Relaxed structures from a DFT study of H2O2 adsorbed on bare Si(100), with buckled dimers (p(2×2))

They can include metastable forms and reference structures, such as a clean host or a free molecule. Learned potentials proposed many of the starting structures, and made any amorphous part.

A slab (H18O2Si56), relaxed in r2SCAN+rVV10 with the first 32 atoms held:
76
Lattice="10.8715 0 0 0 10.8715 0 0 0 26" pbc="T T F"
H 0.814 0.797 5.007
H 6.227 0.815 5
H 1.92 1.904 5.007
H 7.338 1.927 5
H 3.515 3.532 5.007
H 8.969 3.509 5
H 4.622 4.638 5.007
H 10.08 4.62 5
H 6.25 6.233 5.007
H 0.791 6.251 5
H 7.356 7.339 5.007
H 1.903 7.362 5
H 3.533 8.945 5
H 8.951 8.968 5.007
H 4.644 10.056 5
H 10.057 10.074 5.007
Si 0 0 5.929
Si 5.436 0 5.929
Si 2.718 2.718 5.929
Si 8.154 2.718 5.929
Si 0 5.436 5.929
Si 5.436 5.436 5.929
Si 2.718 8.154 5.929
Si 8.154 8.154 5.929
Si 4.077 1.359 7.287
Si 9.513 1.359 7.287
Si 1.359 4.077 7.287
Si 6.795 4.077 7.287
Si 4.077 6.795 7.287
Si 9.513 6.795 7.287
Si 1.359 9.513 7.287
Si 6.795 9.513 7.287
Si 8.143 0.008 8.647
Si 5.482 2.666 8.64
Si 10.83 2.763 8.645
Si 2.706 5.447 8.644
Si 8.175 5.423 8.64
Si 0.039 8.109 8.645
Si 5.39 8.201 8.641
Si 2.725 10.869 8.646
Si 1.341 1.389 9.917
Si 4.093 4.044 9.893
Si 6.785 6.818 9.887
Si 9.528 9.489 9.913
Si 6.816 1.334 10.102
Si 9.5 4.098 10.102
Si 1.372 6.773 10.098
Si 4.055 9.541 10.094
Si 10.869 0 11.231
Si 2.708 2.737 11.248
Si 5.455 5.423 11.179
Si 8.136 8.156 11.245
Si 5.427 0.005 11.515
Si 8.159 2.716 11.501
Si 0.004 5.435 11.522
Si 2.711 8.163 11.488
Si 6.648 4.078 12.737
Si 4.236 6.766 12.654
Si 9.659 1.357 12.763
Si 4.073 1.519 12.768
Si 1.378 3.944 12.787
Si 9.512 6.947 12.77
Si 6.77 9.363 12.787
Si 1.211 9.517 12.76
Si 2.014 0.711 13.493
Si 7.453 6.128 13.481
Si 8.841 10.172 13.506
Si 3.365 4.834 13.676
Si 0.444 2.273 14.212
Si 5.006 3.172 14.2
Si 5.838 7.668 14.186
Si 10.423 8.608 14.212
O 3.173 5.644 15.402
H 3.883 6.327 15.5
H 3.993 4.102 16.176
O 3.355 4.767 16.561

A slab (H18O2Si56), relaxed in r2SCAN+rVV10 with the first 32 atoms held:
76
Lattice="10.8715 0 0 0 10.8715 0 0 0 26" pbc="T T F"
H 0.814 0.797 5.007
H 6.227 0.815 5
H 1.92 1.904 5.007
H 7.338 1.927 5
H 3.515 3.532 5.007
H 8.969 3.509 5
H 4.622 4.638 5.007
H 10.08 4.62 5
H 6.25 6.233 5.007
H 0.791 6.251 5
H 7.356 7.339 5.007
H 1.903 7.362 5
H 3.533 8.945 5
H 8.951 8.968 5.007
H 4.644 10.056 5
H 10.057 10.074 5.007
Si 0 0 5.929
Si 5.436 0 5.929
Si 2.718 2.718 5.929
Si 8.154 2.718 5.929
Si 0 5.436 5.929
Si 5.436 5.436 5.929
Si 2.718 8.154 5.929
Si 8.154 8.154 5.929
Si 4.077 1.359 7.287
Si 9.513 1.359 7.287
Si 1.359 4.077 7.287
Si 6.795 4.077 7.287
Si 4.077 6.795 7.287
Si 9.513 6.795 7.287
Si 1.359 9.513 7.287
Si 6.795 9.513 7.287
Si 8.142 0.003 8.649
Si 5.476 2.688 8.646
Si 10.828 2.762 8.636
Si 8.174 5.416 8.636
Si 0.032 8.112 8.645
Si 5.389 8.201 8.637
Si 2.722 10.868 8.647
Si 2.716 5.447 8.65
Si 1.331 1.391 9.908
Si 4.094 4.055 9.936
Si 6.782 6.81 9.874
Si 9.535 9.497 9.931
Si 6.814 1.346 10.081
Si 9.5 4.091 10.095
Si 1.372 6.774 10.082
Si 4.054 9.534 10.09
Si 0.009 0.001 11.247
Si 5.467 5.463 11.236
Si 8.132 8.124 11.232
Si 2.719 2.709 11.256
Si 5.408 0.043 11.479
Si 8.179 2.689 11.493
Si 0.03 5.409 11.496
Si 2.672 8.182 11.48
Si 6.672 4.033 12.745
Si 4.126 6.771 12.707
Si 9.556 6.918 12.744
Si 6.816 9.459 12.703
Si 9.692 1.379 12.79
Si 4.001 1.464 12.762
Si 1.336 3.894 12.799
Si 1.252 9.597 12.755
Si 3.402 4.686 13.472
Si 7.599 5.989 13.539
Si 8.898 10.186 13.467
Si 5.929 7.659 13.939
Si 2.206 0.521 13.976
Si 10.457 8.606 14.146
Si 4.988 3.132 14.151
Si 0.473 2.237 14.267
O 2.805 10.868 15.446
O 5.688 7.91 15.548
H 5.06 8.598 15.796
H 2.194 0.049 16.186

A slab (H18O2Si56), relaxed in r2SCAN+rVV10 with the first 32 atoms held:
76
Lattice="10.8715 0 0 0 10.8715 0 0 0 26" pbc="T T F"
H 0.814 0.797 5.007
H 6.227 0.815 5
H 1.92 1.904 5.007
H 7.338 1.927 5
H 3.515 3.532 5.007
H 8.969 3.509 5
H 4.622 4.638 5.007
H 10.08 4.62 5
H 6.25 6.233 5.007
H 0.791 6.251 5
H 7.356 7.339 5.007
H 1.903 7.362 5
H 3.533 8.945 5
H 8.951 8.968 5.007
H 4.644 10.056 5
H 10.057 10.074 5.007
Si 0 0 5.929
Si 5.436 0 5.929
Si 2.718 2.718 5.929
Si 8.154 2.718 5.929
Si 0 5.436 5.929
Si 5.436 5.436 5.929
Si 2.718 8.154 5.929
Si 8.154 8.154 5.929
Si 4.077 1.359 7.287
Si 9.513 1.359 7.287
Si 1.359 4.077 7.287
Si 6.795 4.077 7.287
Si 4.077 6.795 7.287
Si 9.513 6.795 7.287
Si 1.359 9.513 7.287
Si 6.795 9.513 7.287
Si 8.145 0.007 8.647
Si 5.478 2.682 8.645
Si 10.826 2.764 8.641
Si 2.709 5.445 8.646
Si 8.172 5.418 8.641
Si 0.034 8.113 8.646
Si 5.393 8.198 8.638
Si 2.726 10.865 8.646
Si 1.335 1.386 9.904
Si 4.104 4.069 9.919
Si 6.78 6.814 9.885
Si 9.52 9.484 9.925
Si 6.82 1.346 10.088
Si 9.498 4.091 10.104
Si 1.369 6.769 10.088
Si 4.059 9.532 10.092
Si 0 0.003 11.234
Si 2.72 2.719 11.237
Si 5.478 5.43 11.226
Si 8.16 8.11 11.239
Si 5.436 0.013 11.486
Si 8.152 2.712 11.508
Si 0.004 5.437 11.511
Si 2.703 8.157 11.482
Si 6.691 4.119 12.749
Si 4.175 6.758 12.714
Si 6.83 9.412 12.728
Si 9.667 1.365 12.771
Si 4.084 1.504 12.763
Si 1.351 3.922 12.774
Si 9.477 6.899 12.765
Si 1.212 9.509 12.759
Si 2.024 0.695 13.491
Si 3.428 4.686 13.481
Si 8.907 10.157 13.485
Si 7.719 5.874 13.949
Si 6.004 7.575 13.978
Si 0.453 2.263 14.223
Si 5.032 3.16 14.181
Si 10.437 8.562 14.187
O 8.204 5.503 15.485
O 5.676 7.87 15.575
H 4.995 8.51 15.795
H 7.53 5.202 16.1

A slab (H18O2Si56), relaxed in r2SCAN+rVV10 with the first 32 atoms held:
76
Lattice="10.8715 0 0 0 10.8715 0 0 0 26" pbc="T T F"
H 0.814 0.797 5.007
H 6.227 0.815 5
H 1.92 1.904 5.007
H 7.338 1.927 5
H 3.515 3.532 5.007
H 8.969 3.509 5
H 4.622 4.638 5.007
H 10.08 4.62 5
H 6.25 6.233 5.007
H 0.791 6.251 5
H 7.356 7.339 5.007
H 1.903 7.362 5
H 3.533 8.945 5
H 8.951 8.968 5.007
H 4.644 10.056 5
H 10.057 10.074 5.007
Si 0 0 5.929
Si 5.436 0 5.929
Si 2.718 2.718 5.929
Si 8.154 2.718 5.929
Si 0 5.436 5.929
Si 5.436 5.436 5.929
Si 2.718 8.154 5.929
Si 8.154 8.154 5.929
Si 4.077 1.359 7.287
Si 9.513 1.359 7.287
Si 1.359 4.077 7.287
Si 6.795 4.077 7.287
Si 4.077 6.795 7.287
Si 9.513 6.795 7.287
Si 1.359 9.513 7.287
Si 6.795 9.513 7.287
Si 8.148 0.009 8.647
Si 5.471 2.677 8.644
Si 10.827 2.762 8.639
Si 2.708 5.445 8.646
Si 8.161 5.428 8.645
Si 0.041 8.12 8.645
Si 5.39 8.199 8.641
Si 2.735 10.854 8.641
Si 1.341 1.375 9.887
Si 4.085 4.051 9.919
Si 6.769 6.818 9.904
Si 9.543 9.505 9.926
Si 6.808 1.335 10.085
Si 9.493 4.097 10.093
Si 1.383 6.784 10.087
Si 4.061 9.526 10.104
Si 2.719 2.682 11.227
Si 5.436 5.433 11.236
Si 8.154 8.152 11.233
Si 0.044 10.866 11.241
Si 5.444 0 11.503
Si 8.138 2.722 11.485
Si 10.867 5.453 11.484
Si 2.716 8.147 11.511
Si 9.606 1.325 12.725
Si 4.044 1.469 12.741
Si 1.392 3.983 12.721
Si 6.65 4.073 12.766
Si 4.232 6.799 12.771
Si 9.514 6.941 12.763
Si 6.788 9.355 12.767
Si 1.258 9.547 12.766
Si 3.466 4.723 13.485
Si 7.46 6.13 13.504
Si 8.866 10.12 13.481
Si 2.272 0.463 13.925
Si 0.565 2.152 13.966
Si 4.997 3.121 14.185
Si 5.884 7.705 14.225
Si 10.461 8.593 14.185
O 2.559 0.182 15.544
O 0.218 2.513 15.543
H 3.469 0.257 15.844
H 0.714 1.991 16.184
